Relaxed point defects in ThMgPN (P4/nmm)

Each is one defect in a periodic cell, named by the atoms that it adds and removes. Nearby atoms may have rearranged, and its site needn't be the most stable one. Unless it was free, the lattice is the bulk crystal's, which may come from another functional.

One N vacancy (Mg16N15P16Th16, charge +1), relaxed in r2SCAN:
63
Lattice="-8.2597 -8.2597 0 8.2597 -8.2597 0 0 -8.2597 9.0649" pbc="T T T"
N -1.01 -15.485 0.017
N 1.087 -13.459 0
N -1.026 -7.226 0.012
Th -3.086 -11.354 1.129
Th 1.046 -11.359 1.128
Th 5.174 -11.357 1.129
Th 1.06 -7.226 1.137
Th 5.163 -7.226 1.137
Th 1.046 -3.094 1.128
Th 0.965 -15.484 1.179
Th -2.986 -7.227 1.188
P -1.038 -17.545 3.007
P -5.174 -13.421 2.999
P -1.037 -13.425 3.007
P 3.086 -13.433 2.994
P -5.173 -9.278 2.994
P -1.055 -9.287 3.013
P 3.086 -9.29 2.999
P -1.054 -5.164 3.013
Mg 1.031 -17.548 4.533
Mg -1.044 -15.485 4.54
Mg 3.089 -15.485 4.528
Mg -3.106 -13.427 4.526
Mg 1.031 -13.423 4.534
Mg 5.147 -13.419 4.538
Mg -5.174 -11.354 4.51
Mg -1.042 -11.356 4.53
Mg 3.086 -11.357 4.51
Mg 7.218 -11.355 4.53
Mg -3.113 -9.292 4.539
Mg 1.025 -9.282 4.528
Mg 5.153 -9.284 4.527
Mg -1.039 -7.226 4.548
Mg 3.089 -7.226 4.532
Mg 1.025 -5.169 4.529
P 1.028 -19.617 6.05
P -3.114 -15.485 6.063
P 1.024 -15.485 6.056
P 5.155 -15.485 6.061
P -3.117 -11.371 6.053
P 1.028 -11.353 6.05
P 5.143 -11.341 6.053
P 1.043 -7.226 6.066
Th -1.013 -21.68 7.936
Th -5.142 -17.641 7.877
Th -1.017 -17.55 7.931
Th 3.113 -17.538 7.922
Th -1.019 -13.422 7.93
Th 3.113 -13.433 7.922
Th -5.141 -13.33 7.877
Th -1.012 -9.29 7.936
N -5.148 -19.611 9.049
N 3.111 -19.62 9.049
N -3.084 -21.678 9.061
N -1.021 -19.615 9.063
N 1.04 -17.551 9.062
N 5.175 -17.553 9.061
N -7.173 -17.51 9.063
N -3.136 -17.5 9.06
N 3.111 -15.485 9.063
N -3.135 -13.469 9.058
N 1.041 -13.42 9.063
N -1.021 -11.356 9.063

One P vacancy (Mg16N16P15Th16, charge +3), loosely relaxed in r2SCAN:
63
Lattice="-8.2597 -8.2597 0 8.2597 -8.2597 0 0 -8.2597 9.0649" pbc="T T T"
N -3.089 -13.412 0.027
N 1.037 -13.405 0.004
N -5.144 -11.353 0.032
N -1.036 -11.36 0.032
N 3.11 -11.363 0.031
N -3.097 -9.303 0.03
N 5.172 -9.302 0.028
N -5.142 -7.231 0.004
N 7.223 -7.225 0
N -3.098 -5.152 0.028
N -1.035 -3.093 0.033
N 1.04 -1.049 0.001
Th 1.043 -15.488 1.099
Th 1.035 -11.32 1.127
Th -3.063 -7.224 1.121
Th 1.039 -7.226 1.07
Th 5.138 -7.227 1.115
Th 1.037 -3.132 1.123
Th -3.089 -11.356 1.177
Th 5.168 -11.361 1.17
P -1.045 -17.55 3.005
P -5.153 -13.405 3.027
P -1.043 -13.426 3.004
P 3.097 -13.432 3.002
P -5.161 -9.281 3
P -1.045 -9.302 3.023
P 3.108 -9.309 3.027
P -1.043 -5.149 3.026
Mg 1.032 -17.695 4.338
Mg -1.189 -15.488 4.34
Mg 1.031 -13.28 4.34
Mg 3.24 -15.487 4.352
Mg -7.226 -13.409 4.534
Mg 1.032 -9.304 4.532
Mg -1.032 -7.227 4.518
Mg 3.101 -7.227 4.518
Mg -3.114 -13.398 4.575
Mg 5.175 -13.403 4.569
Mg -5.14 -11.364 4.565
Mg 7.203 -11.367 4.571
Mg -1.058 -11.346 4.567
Mg 3.117 -11.349 4.567
Mg -3.084 -9.312 4.569
Mg 5.146 -9.316 4.578
P 1.035 -19.516 6.049
P 5.073 -15.487 6.049
P 1.03 -11.457 6.048
P -3.006 -15.485 6.051
P -3.097 -11.355 6.094
P 5.161 -11.361 6.093
P 1.032 -7.227 6.056
Th -1.083 -17.612 7.943
Th 3.163 -17.609 7.944
Th -5.154 -17.547 7.948
Th 3.161 -13.367 7.941
Th -1.023 -21.684 7.952
Th -5.154 -13.432 7.955
Th -1.081 -13.366 7.955
Th -1.023 -9.287 7.957
N 1.04 -17.549 8.989
N -1.021 -15.492 8.996
N 3.101 -15.488 8.992
N 1.042 -13.425 8.992

One P vacancy (Mg16N16P15Th16, charge +1), loosely relaxed in r2SCAN:
63
Lattice="-8.2597 -8.2597 0 8.2597 -8.2597 0 0 -8.2597 9.0649" pbc="T T T"
N -1.036 -15.484 0.002
N -3.101 -13.416 0.01
N 1.029 -13.413 0.003
N -5.154 -11.36 0.011
N -1.04 -11.361 0.014
N 3.101 -11.359 0.011
N -3.098 -9.302 0.017
N 5.163 -9.298 0.014
N -5.155 -7.232 0.001
N -3.096 -5.154 0.014
N -1.038 -3.097 0.014
N 1.033 -1.043 0.001
Th 1.036 -15.489 1.126
Th 1.023 -11.338 1.13
Th -3.088 -7.225 1.129
Th 1.026 -7.226 1.088
Th 5.147 -7.229 1.126
Th 1.025 -3.114 1.132
Th -3.093 -11.358 1.169
Th 5.164 -11.358 1.159
P -1.037 -17.575 2.993
P -5.155 -13.421 3.022
P -1.035 -13.4 2.993
P 3.107 -13.419 2.983
P -5.15 -9.292 2.982
P -1.026 -9.287 3.024
P 3.105 -9.292 3.022
P -1.026 -5.164 3.025
Mg -1.029 -19.616 4.541
Mg -3.085 -17.555 4.539
Mg 1.037 -17.534 4.46
Mg -5.143 -15.487 4.539
Mg -1.01 -15.488 4.451
Mg 3.083 -15.486 4.457
Mg -7.218 -13.413 4.537
Mg -3.084 -13.418 4.537
Mg 1.037 -13.44 4.462
Mg 5.161 -13.424 4.535
Mg -1.03 -11.357 4.538
Mg 3.102 -11.364 4.53
Mg -5.156 -11.349 4.528
Mg -3.098 -9.289 4.534
Mg 1.042 -9.299 4.537
Mg -1.037 -7.226 4.542
P 1.046 -19.544 6.048
P -3.012 -15.485 6.043
P 5.097 -15.487 6.042
P 1.041 -11.428 6.047
P -3.094 -11.355 6.055
P 5.165 -11.36 6.055
P 1.042 -7.226 6.06
Th -1.036 -21.683 7.943
Th -5.161 -17.554 7.944
Th -1.074 -17.597 7.936
Th 3.138 -17.593 7.934
Th -1.072 -13.384 7.941
Th 3.133 -13.383 7.922
Th -5.161 -13.426 7.953
Th -1.035 -9.289 7.952
N 1.031 -17.547 9.01
N -1.03 -15.491 9.012
N 3.097 -15.485 9.013
N 1.034 -13.424 9.012

One Th vacancy (Mg16N16P16Th15, charge -4), loosely relaxed in r2SCAN:
63
Lattice="-8.2597 -8.2597 0 8.2597 -8.2597 0 0 -8.2597 9.0649" pbc="T T T"
N -3.122 -13.4 0.032
N -5.134 -11.388 0.038
N -1.047 -11.329 0.033
N 3.126 -11.328 0.037
N -3.062 -9.314 0.034
N 1.037 -9.286 0.002
N 5.137 -9.317 0.031
N -1.018 -7.229 0.003
N 3.098 -7.228 0.004
N 1.037 -5.17 0.002
N -3.062 -5.143 0.035
N -1.046 -3.128 0.032
Th 1.037 -11.41 1.12
Th -3.141 -7.229 1.123
Th 1.039 -7.229 1.115
Th 5.219 -7.23 1.118
Th 1.037 -3.048 1.123
Th -3.093 -11.359 1.157
Th 5.167 -11.358 1.157
P -1.104 -17.618 3.004
P -1.103 -13.35 3.005
P 3.171 -13.343 3.014
P -5.088 -9.365 3.012
P -5.175 -13.431 3.064
P -1.024 -9.277 3.069
P 3.084 -9.277 3.064
P -1.024 -5.172 3.07
Mg 1.034 -17.544 4.403
Mg -1.025 -15.484 4.399
Mg 3.089 -15.484 4.397
Mg 1.034 -13.424 4.406
Mg -1.046 -19.609 4.555
Mg -3.093 -17.558 4.556
Mg -5.152 -15.484 4.561
Mg -7.226 -13.409 4.563
Mg -3.093 -13.41 4.556
Mg 5.16 -13.404 4.564
Mg -5.151 -11.356 4.556
Mg -1.046 -11.359 4.555
Mg 3.109 -11.352 4.558
Mg -3.1 -9.304 4.564
Mg 1.033 -9.299 4.563
Mg -1.045 -7.225 4.564
P 1.033 -15.485 5.927
P 1.032 -19.563 6.01
P -3.043 -15.483 6.011
P 5.106 -15.484 6.01
P 1.031 -11.404 6.011
P -3.099 -11.364 6.085
P 5.161 -11.344 6.085
P 1.036 -7.224 6.059
Th -0.973 -21.734 7.997
Th -1.044 -17.573 7.961
Th 3.123 -17.573 7.962
Th -5.204 -17.503 7.999
Th -5.203 -13.476 8
Th -1.045 -13.406 7.961
Th 3.124 -13.404 7.962
Th -0.972 -9.244 7.996
N 1.039 -21.472 8.923
N -4.944 -15.489 8.927
N 7.021 -15.488 8.919
N 1.039 -9.505 8.924

One interstitial N atom (Mg16N17P16Th16, charge +1), loosely relaxed in r2SCAN:
65
Lattice="-8.2597 -8.2597 0 8.2597 -8.2597 0 0 -8.2597 9.0649" pbc="T T T"
N -1.029 -7.227 0.016
N 3.104 -7.226 0.01
Th 1.04 -15.484 1.06
Th -3.091 -11.361 1.133
Th 5.17 -11.351 1.14
Th 1.038 -11.35 1.109
Th -3.095 -7.226 1.12
Th 5.169 -7.228 1.125
Th 1.036 -3.101 1.102
Th 1.033 -7.228 1.153
P -1.086 -17.586 2.922
P -1.088 -13.381 2.921
P 3.149 -13.38 2.917
P -5.112 -9.33 2.917
P -5.171 -13.417 3.019
P -1.028 -9.29 3.019
P 3.089 -9.292 3.019
P -1.025 -5.161 3.021
Mg 1.033 -17.537 4.297
Mg 3.092 -15.484 4.343
Mg 1.033 -13.43 4.294
Mg -1.026 -15.484 4.356
Mg -5.154 -15.485 4.528
Mg -7.226 -13.396 4.531
Mg -3.095 -13.412 4.52
Mg 5.16 -13.411 4.52
Mg -1.045 -11.373 4.517
Mg 3.109 -11.37 4.517
Mg -5.15 -11.339 4.518
Mg 7.215 -11.336 4.517
Mg -3.101 -9.298 4.52
Mg 1.033 -9.316 4.528
Mg 5.165 -9.297 4.519
Mg -1.046 -7.226 4.53
N 1.04 -15.482 4.793
P 1.034 -19.48 6.003
P -3.004 -15.484 6.004
P 5.062 -15.485 6
P 1.033 -11.489 6.003
P -3.093 -11.355 6.046
P 5.165 -11.354 6.044
P 1.031 -7.227 6.044
P 1.017 -15.491 6.471
Th -1.036 -21.673 7.914
Th -5.143 -17.564 7.918
Th -1.047 -17.555 7.937
Th 3.128 -17.556 7.933
Th -5.148 -13.41 7.916
Th -1.045 -13.42 7.939
Th 3.129 -13.413 7.937
Th -1.036 -9.297 7.92
N 1.035 -21.67 9.023
N -5.151 -15.486 9.022
N 7.23 -15.484 9.027
N -1.032 -11.359 9.048
N 1.037 -9.298 9.021
N -3.082 -21.685 9.057
N -1.028 -19.614 9.05
N 3.106 -19.614 9.051
N -3.101 -17.554 9.06
N 1.036 -17.543 9.051
N 5.175 -17.549 9.057
N -3.103 -13.416 9.059
N 1.036 -13.431 9.052
N 3.105 -11.357 9.051

One interstitial N atom (Mg16N17P16Th16, charge +3), loosely relaxed in r2SCAN:
65
Lattice="-8.2597 -8.2597 0 8.2597 -8.2597 0 0 -8.2597 9.0649" pbc="T T T"
N -1.034 -11.359 0.001
N -1.033 -3.094 -0.001
Th 1.044 -15.489 1.06
Th 1.046 -11.36 1.111
Th -3.089 -7.227 1.101
Th 1.035 -7.226 1.137
Th 5.165 -7.227 1.104
Th 1.045 -3.09 1.11
Th 5.17 -11.363 1.158
Th -3.089 -11.349 1.164
P -1.07 -17.58 2.918
P -1.069 -13.391 2.917
P 3.106 -13.383 2.92
P -5.153 -9.327 2.92
P -5.166 -13.426 3.004
P -1.036 -9.275 3.002
P 3.095 -9.284 3.005
P -1.035 -5.174 3.002
Mg 1.021 -17.558 4.326
Mg -1.052 -15.485 4.315
Mg 3.09 -15.485 4.31
Mg 1.021 -13.412 4.326
Mg -5.141 -15.485 4.53
Mg -3.092 -13.409 4.512
Mg 5.138 -13.416 4.508
Mg -5.159 -11.353 4.517
Mg -1.048 -11.359 4.511
Mg 3.099 -11.357 4.518
Mg 7.212 -11.351 4.513
Mg -3.123 -9.294 4.507
Mg 1.03 -9.302 4.511
Mg 5.168 -9.3 4.514
Mg -1.057 -7.225 4.528
Mg 1.03 -5.148 4.513
N 1.017 -15.482 4.987
P 1.026 -19.494 6.014
P -2.962 -15.483 6.012
P 5.008 -15.486 6.006
P 1.023 -11.473 6.014
P 5.16 -11.362 6.04
P -3.097 -11.348 6.042
P 1.022 -7.226 6.043
P 1.134 -15.49 6.598
Th -1.024 -21.67 7.906
Th -5.148 -17.555 7.905
Th -1.067 -17.607 7.925
Th 3.159 -17.6 7.938
Th -5.149 -13.417 7.904
Th -1.065 -13.366 7.929
Th 3.159 -13.371 7.931
Th -1.02 -9.297 7.919
N 1.04 -21.671 9.021
N 1.039 -17.55 9.029
N -5.144 -15.485 9.018
N -1.015 -15.487 9.016
N 3.096 -15.484 9.012
N 7.227 -15.481 9.026
N 1.042 -13.42 9.028
N 1.044 -9.301 9.02
N -3.083 -21.672 9.059
N -5.143 -19.606 9.059
N 3.115 -19.627 9.059
N -3.094 -17.56 9.058
N 5.177 -17.557 9.06
N -3.095 -13.413 9.056

One interstitial N atom (Mg16N17P16Th16, charge -1), loosely relaxed in r2SCAN:
65
Lattice="-8.2597 -8.2597 0 8.2597 -8.2597 0 0 -8.2597 9.0649" pbc="T T T"
N 1.039 -9.286 0.022
N -1.018 -7.227 0.03
N 3.099 -7.227 0.022
N 1.039 -5.167 0.027
Th 1.04 -15.488 1.138
Th -3.088 -11.358 1.107
Th 1.039 -11.355 1.121
Th 5.17 -11.358 1.104
Th -3.088 -7.226 1.123
Th 5.168 -7.225 1.118
Th 1.04 -3.096 1.123
Th 1.039 -7.227 1.161
P -1.11 -17.623 2.934
P -1.117 -13.342 2.927
P 3.173 -13.343 2.926
P -5.095 -9.361 2.933
P -5.178 -13.432 3.019
P -1.027 -9.28 3.019
P 3.086 -9.279 3.018
P -1.025 -5.17 3.019
Mg 1.029 -17.504 4.395
Mg -0.997 -15.48 4.387
Mg 3.055 -15.48 4.378
Mg 1.029 -13.451 4.365
Mg -5.158 -15.486 4.536
N 1.029 -15.473 4.521
Mg -7.229 -13.414 4.538
Mg -3.097 -13.411 4.519
Mg 5.157 -13.412 4.517
Mg -1.046 -11.359 4.514
Mg 3.104 -11.359 4.515
Mg 7.218 -11.351 4.515
Mg -5.161 -11.35 4.514
Mg -3.107 -9.296 4.517
Mg 1.032 -9.301 4.535
Mg 5.167 -9.297 4.52
Mg -1.045 -7.226 4.536
P 1.03 -19.565 6
P -3.044 -15.482 6
P 5.101 -15.483 5.999
P -3.1 -11.353 6.043
P 1.03 -11.416 5.994
P 5.162 -11.357 6.045
P 1.032 -7.23 6.05
P 1.022 -15.497 6.355
Th -1.025 -21.678 7.929
Th -5.148 -17.554 7.926
Th -0.995 -17.522 7.91
Th 3.085 -17.526 7.91
Th -0.992 -13.452 7.911
Th -5.15 -13.419 7.929
Th 3.081 -13.448 7.912
Th -1.027 -9.294 7.931
N -1.015 -19.614 9.039
N 3.095 -19.617 9.041
N -3.092 -17.543 9.04
N 5.169 -17.542 9.042
N -3.091 -13.43 9.038
N 5.168 -13.429 9.038
N -1.014 -11.358 9.039
N 3.097 -11.354 9.041
N -1.019 -23.746 9.056
N 1.038 -21.685 9.058
N -7.221 -17.546 9.054
N -5.158 -15.487 9.058

One interstitial N atom (Mg16N17P16Th16, charge -3), loosely relaxed in r2SCAN:
65
Lattice="-8.2597 -8.2597 0 8.2597 -8.2597 0 0 -8.2597 9.0649" pbc="T T T"
N 1.034 -9.301 0.073
N -1.038 -7.227 0.076
N 3.112 -7.226 0.075
N 1.036 -5.152 0.074
Th -3.094 -11.354 1.12
Th 1.035 -11.371 1.142
Th 5.164 -11.356 1.117
Th -3.109 -7.225 1.138
Th 5.181 -7.225 1.134
Th 1.034 -3.08 1.133
Th 1.041 -15.484 1.234
Th 1.038 -7.226 1.161
P -1.195 -17.714 2.927
P -1.195 -13.259 2.926
P 3.25 -13.266 2.929
P -5.009 -9.448 2.929
P -5.186 -13.445 3.056
P -1.008 -9.265 3.056
P 3.074 -9.265 3.056
P -1.01 -5.185 3.058
N 1.025 -15.488 3.489
Mg 1.029 -17.39 4.332
Mg -0.874 -15.486 4.33
Mg 2.926 -15.487 4.345
Mg 1.029 -13.585 4.336
Mg -1.042 -19.612 4.541
Mg -3.09 -17.562 4.543
Mg -3.089 -13.409 4.542
Mg 5.154 -13.415 4.54
Mg -1.04 -11.359 4.537
Mg 3.101 -11.363 4.537
Mg -5.156 -11.349 4.538
Mg -3.104 -9.297 4.538
Mg -5.15 -15.485 4.569
Mg -7.225 -13.412 4.57
Mg 1.035 -9.299 4.57
Mg -1.042 -7.225 4.571
P 1.034 -19.545 6
P -3.013 -15.485 5.996
P 5.092 -15.487 6.001
P 1.032 -11.424 6.002
P -3.096 -11.35 6.085
P 5.16 -11.361 6.085
P 1.038 -7.226 6.087
P 1.042 -15.48 6.427
Th -1.029 -21.677 7.948
Th -5.152 -17.554 7.949
Th -0.984 -17.509 7.93
Th 3.063 -17.51 7.935
Th -0.984 -13.461 7.935
Th 3.065 -13.46 7.935
Th -5.151 -13.418 7.945
Th -1.028 -9.292 7.955
N 1.038 -21.641 9.038
N -1.016 -19.602 9.048
N 3.093 -19.605 9.049
N -3.08 -17.542 9.046
N 5.152 -17.541 9.047
N -5.117 -15.485 9.035
N 7.198 -15.483 9.045
N -3.082 -13.428 9.047
N 5.154 -13.428 9.048
N -1.019 -11.367 9.048
N 1.039 -9.325 9.04
N 3.096 -11.367 9.051

One interstitial N atom (Mg16N17P16Th16, charge +2, atomic moments summing to 0.5 μB), loosely relaxed in r2SCAN:
65
Lattice="-8.2597 -8.2597 0 8.2597 -8.2597 0 0 -8.2597 9.0649" pbc="T T T"
Th 1.038 -15.484 1.057
Th -3.092 -11.36 1.142
Th 1.039 -11.361 1.108
Th -3.095 -7.225 1.108
Th 1.034 -7.226 1.13
Th 5.167 -7.225 1.116
Th 1.038 -3.092 1.11
Th 5.167 -11.353 1.151
P -1.074 -17.592 2.914
P -1.075 -13.376 2.915
P 3.134 -13.382 2.917
P -5.124 -9.329 2.918
P -5.169 -13.423 3.011
P -1.032 -9.284 3.013
P 3.089 -9.287 3.011
P -1.031 -5.167 3.013
Mg 1.03 -17.555 4.301
Mg -1.041 -15.484 4.312
Mg 3.097 -15.485 4.317
Mg 1.029 -13.414 4.301
Mg -5.147 -15.485 4.535
Mg -7.226 -13.403 4.521
Mg -3.09 -13.409 4.507
Mg 5.154 -13.415 4.513
Mg -1.042 -11.365 4.523
Mg 3.106 -11.363 4.52
Mg -5.154 -11.348 4.522
Mg 7.217 -11.344 4.521
Mg -3.106 -9.295 4.515
Mg 1.033 -9.307 4.523
Mg 5.169 -9.302 4.505
Mg -1.053 -7.226 4.542
N 1.025 -15.484 4.885
P 1.034 -19.488 6.008
P -2.972 -15.486 6
P 5.036 -15.483 6.007
P 1.036 -11.482 6.007
P -3.095 -11.357 6.044
P 5.166 -11.354 6.044
P 1.034 -7.224 6.047
P 1.033 -15.488 6.52
Th -1.029 -21.676 7.918
Th -5.15 -17.559 7.916
Th 3.138 -17.584 7.939
Th -5.148 -13.411 7.915
Th -1.051 -13.385 7.945
Th 3.137 -13.387 7.945
Th -1.03 -9.298 7.907
Th -1.05 -17.585 7.95
N 1.039 -21.672 9.021
N -5.151 -15.485 9.016
N -1.028 -15.484 9.05
N 3.102 -15.487 9.044
N 7.228 -15.488 9.018
N 1.035 -9.298 9.022
N -3.084 -21.679 9.058
N -5.153 -19.609 9.055
N -1.032 -19.62 9.059
N 3.11 -19.62 9.055
N -3.1 -17.557 9.062
N 1.038 -17.551 9.052
N 5.177 -17.553 9.058
N -3.099 -13.412 9.063
N 1.035 -13.419 9.053
N -1.034 -11.35 9.06

One interstitial P atom (Mg16N16P17Th16, charge +1), loosely relaxed in r2SCAN:
65
Lattice="-8.2597 -8.2597 0 8.2597 -8.2597 0 0 -8.2597 9.0649" pbc="T T T"
N -5.156 -7.432 0.696
Th 1.117 -7.206 1.042
Th 5.084 -7.204 1.038
Th -3.063 -11.367 1.061
Th 1.039 -11.342 1.106
Th 5.164 -11.344 1.101
Th 0.998 -3.106 1.062
Th 0.677 -15.434 1.151
Th -2.744 -7.179 1.155
P -5.171 -7.956 2.362
P -5.165 -10.051 2.816
P -1.013 -17.516 2.963
P -5.165 -13.477 3.002
P -1.056 -13.404 2.972
P 3.091 -13.108 3.005
P -1.058 -9.262 2.961
P 3.095 -9.214 2.973
P -1.014 -5.136 2.967
Mg 1.152 -17.563 4.38
Mg -3.218 -9.305 4.381
Mg -0.998 -19.564 4.481
Mg -3.086 -17.502 4.49
Mg -1.003 -15.483 4.516
Mg 3.101 -15.16 4.535
Mg -3.084 -13.447 4.501
Mg 1.015 -13.303 4.464
Mg 5.179 -13.299 4.458
Mg -1.072 -11.305 4.48
Mg 1.018 -9.243 4.487
Mg -1.067 -7.221 4.51
Mg 1.016 -5.187 4.499
Mg -5.165 -15.48 4.55
Mg 3.093 -11.215 4.583
Mg -5.162 -11.56 4.735
P 1.085 -15.485 5.941
P 5.115 -15.481 5.942
P 0.975 -11.286 6.038
P 5.217 -11.289 6.034
P 1.003 -19.621 6.056
P -3.08 -15.475 6.069
P -3.066 -11.358 6.061
P 1.012 -7.218 6.061
Th -1.051 -21.632 7.813
Th -0.981 -17.575 7.848
Th 3.107 -17.568 7.847
Th -1.002 -13.38 7.821
Th 3.103 -13.368 7.83
Th -1.066 -9.31 7.841
Th -5.154 -17.522 8.031
Th -5.156 -13.439 8.042
N -0.897 -15.469 8.926
N 3.103 -15.467 8.937
N 7.1 -15.459 8.913
N 1.02 -21.711 9.02
N 3.105 -19.661 9.007
N -0.991 -19.623 9.012
N 1.077 -17.564 9.012
N 5.124 -17.565 9.018
N -3.026 -17.515 9.03
N -3.08 -13.459 9.029
N 1.056 -13.395 8.961
N 5.142 -13.391 8.962
N -1.06 -11.362 8.999
N 3.099 -11.305 8.969
N 0.965 -9.254 9.03

One interstitial P atom (Mg16N16P17Th16, charge +3), loosely relaxed in r2SCAN:
65
Lattice="-8.2597 -8.2597 0 8.2597 -8.2597 0 0 -8.2597 9.0649" pbc="T T T"
N -1.064 -7.192 0.026
N -3.154 -5.141 0.01
N 1.026 -5.102 0.022
N -1.025 -3.013 0.009
N -3.088 -13.402 0.061
N -1.02 -11.341 0.064
N 3.098 -11.288 0.075
N 5.125 -9.262 0.072
N 1.029 -9.238 0.07
N 3.073 -7.191 0.072
N -1.098 -15.449 0.178
N 1.027 -13.329 0.181
Th -3.151 -7.253 1.035
Th 1.084 -3.019 1.036
Th -3.057 -11.367 1.225
Th 1.02 -11.26 1.245
Th 5.157 -11.323 1.192
Th 0.985 -7.155 1.192
Th 5.093 -7.187 1.247
Th 0.763 -15.201 1.484
P -0.944 -17.554 3.006
P 3.133 -13.475 3.008
P -5.126 -9.294 2.982
P 3.151 -9.314 3.029
P -0.949 -5.209 3.045
P -5.119 -13.438 3.059
P -1.011 -13.412 3.112
P -0.99 -9.302 3.06
Mg -0.944 -19.64 4.518
Mg -3.01 -17.577 4.491
Mg -5.061 -15.522 4.529
Mg 3.142 -15.511 4.549
Mg 5.221 -13.473 4.521
Mg 3.156 -11.409 4.494
Mg -5.121 -11.343 4.533
Mg 1.098 -9.36 4.531
Mg -3.077 -9.298 4.539
Mg 1.097 -17.561 4.552
Mg -0.988 -15.514 4.618
Mg -7.158 -13.391 4.566
Mg -3.074 -13.434 4.627
Mg 1.095 -13.433 4.618
Mg -0.992 -11.347 4.624
Mg -1.03 -7.26 4.564
P 5.252 -11.406 6.013
P 1.12 -7.277 6.048
P 1.089 -19.617 6.105
P -3.038 -15.547 6.068
P 1.094 -15.512 6.102
P 5.2 -15.503 6.105
P 1.123 -11.382 6.068
P -3.077 -11.345 6.115
Th -4.795 -17.889 7.671
Th -5.171 -13.189 7.948
Th -1.235 -9.254 7.943
Th -1.054 -21.631 8.02
Th -0.944 -17.544 7.954
Th 3.064 -17.487 7.986
Th 3.12 -13.474 7.951
Th -1.039 -13.386 7.959
P -6.739 -15.94 8.188
N -5.18 -15.602 8.662
N 1.165 -9.233 8.663
N -3.043 -17.596 9.048
N -5.093 -19.64 9.054

One interstitial P atom (Mg16N16P17Th16, charge -1), loosely relaxed in r2SCAN:
65
Lattice="-8.2597 -8.2597 0 8.2597 -8.2597 0 0 -8.2597 9.0649" pbc="T T T"
Th 1.031 -15.439 1.022
Th -3.108 -11.34 1.038
Th -3.108 -7.178 1.03
Th 1.041 -3.076 1.039
Th 1.024 -11.33 1.099
Th 5.173 -11.335 1.086
Th 1.024 -7.189 1.096
Th 5.173 -7.189 1.082
P -5.167 -10.339 2.877
P -5.167 -8.186 2.893
P -0.959 -17.522 2.953
P -5.162 -13.501 3.027
P -1.033 -13.39 2.958
P 3.096 -13.278 3.021
P -1.104 -9.261 2.955
P 3.103 -9.257 2.971
P -1.032 -5.13 2.958
Mg 1.217 -17.528 4.39
Mg -3.282 -9.269 4.387
Mg 1.004 -9.26 4.444
Mg -0.984 -19.555 4.466
Mg -0.979 -15.487 4.463
Mg -3.055 -13.437 4.477
Mg 0.995 -13.341 4.477
Mg 5.202 -13.345 4.474
Mg -1.083 -11.291 4.469
Mg 3.099 -11.28 4.52
Mg 5.201 -9.261 4.451
Mg -1.086 -7.232 4.466
Mg 3.1 -7.24 4.527
Mg 0.994 -5.182 4.478
Mg 3.098 -15.176 4.86
Mg -5.161 -11.604 4.87
P -3.048 -15.482 5.997
P 0.999 -11.294 5.994
P 5.205 -11.3 5.997
P 0.994 -7.228 5.995
P 0.968 -19.612 6.09
P 0.975 -15.438 6.084
P 5.22 -15.449 6.084
P -3.032 -11.341 6.095
Th -5.162 -17.521 7.834
Th -1.028 -21.644 7.859
Th -1.016 -17.524 7.888
Th 3.103 -17.524 7.941
Th -5.161 -13.382 7.88
Th -1.024 -13.397 7.859
Th 3.095 -13.406 7.883
Th -1.041 -9.264 7.869
N -5.164 -15.434 8.906
N 3.098 -11.345 8.909
N 1.032 -21.62 8.994
N -1.013 -19.586 9.021
N 3.101 -19.586 9.046
N -3.113 -17.521 8.986
N 1.037 -17.52 9.042
N 5.16 -17.523 9.046
N -1.01 -15.457 9.014
N 3.101 -15.46 9.045
N 7.212 -15.452 8.987
N -3.097 -13.37 8.996
N 1.034 -13.411 9.002
N 5.159 -13.407 9
N -1.038 -11.331 8.999
N 1.041 -9.262 8.982

One interstitial P atom (Mg16N16P17Th16, charge -3), loosely relaxed in r2SCAN:
65
Lattice="-8.2597 -8.2597 0 8.2597 -8.2597 0 0 -8.2597 9.0649" pbc="T T T"
N 1.048 -9.311 0.114
N -1.036 -7.225 0.111
N 3.137 -7.227 0.124
N 1.045 -5.141 0.116
Th 1.067 -15.486 0.73
Th 1.05 -11.408 1.122
Th -3.129 -7.226 1.116
Th 5.233 -7.226 1.128
Th 1.05 -3.045 1.119
Th -3.082 -11.358 1.158
Th 5.176 -11.354 1.161
Th 1.05 -7.227 1.202
P -1.258 -17.773 2.975
P -1.258 -13.196 2.975
P 3.279 -13.223 2.957
P -4.98 -9.488 2.957
P -5.194 -13.441 3.055
P -1.019 -9.261 3.052
P 3.067 -9.268 3.056
P -1.019 -5.189 3.053
P 0.976 -15.484 3.384
Mg 1.01 -17.559 4.497
Mg -5.167 -15.484 4.543
Mg -1.082 -15.485 4.491
Mg 3.061 -15.485 4.51
Mg -7.232 -13.423 4.547
Mg 1.01 -13.413 4.508
Mg 5.162 -13.403 4.533
Mg -5.15 -11.363 4.537
Mg 7.185 -11.385 4.548
Mg -1.073 -11.325 4.547
Mg 3.109 -11.347 4.536
Mg -3.097 -9.307 4.533
Mg 1.028 -9.286 4.547
Mg -3.126 -13.378 4.553
Mg 5.134 -9.332 4.555
Mg -1.039 -7.225 4.551
P 1.024 -19.598 6.037
P -3.083 -15.485 6.038
P 5.133 -15.485 6.032
P 1.026 -11.369 6.038
P 5.147 -11.375 6.133
P -3.112 -11.336 6.132
P 1.033 -7.225 6.058
P 1.071 -15.481 6.519
Th -1.082 -21.613 7.861
Th -5.07 -17.625 7.856
Th -5.068 -13.346 7.851
Th -1.082 -9.36 7.857
Th -0.968 -17.512 7.982
Th 3.08 -17.508 7.977
Th -0.968 -13.458 7.979
Th 3.078 -13.465 7.981
N 1.052 -21.597 8.884
N -5.051 -15.484 8.874
N 7.171 -15.487 8.897
N 1.049 -9.373 8.884
N -3.072 -17.551 9.049
N -3.073 -13.419 9.049
N -1.012 -19.608 9.052
N 3.112 -19.607 9.056
N 5.17 -17.544 9.055
N 5.17 -13.428 9.055
N -1.014 -11.363 9.053
N 3.112 -11.364 9.057
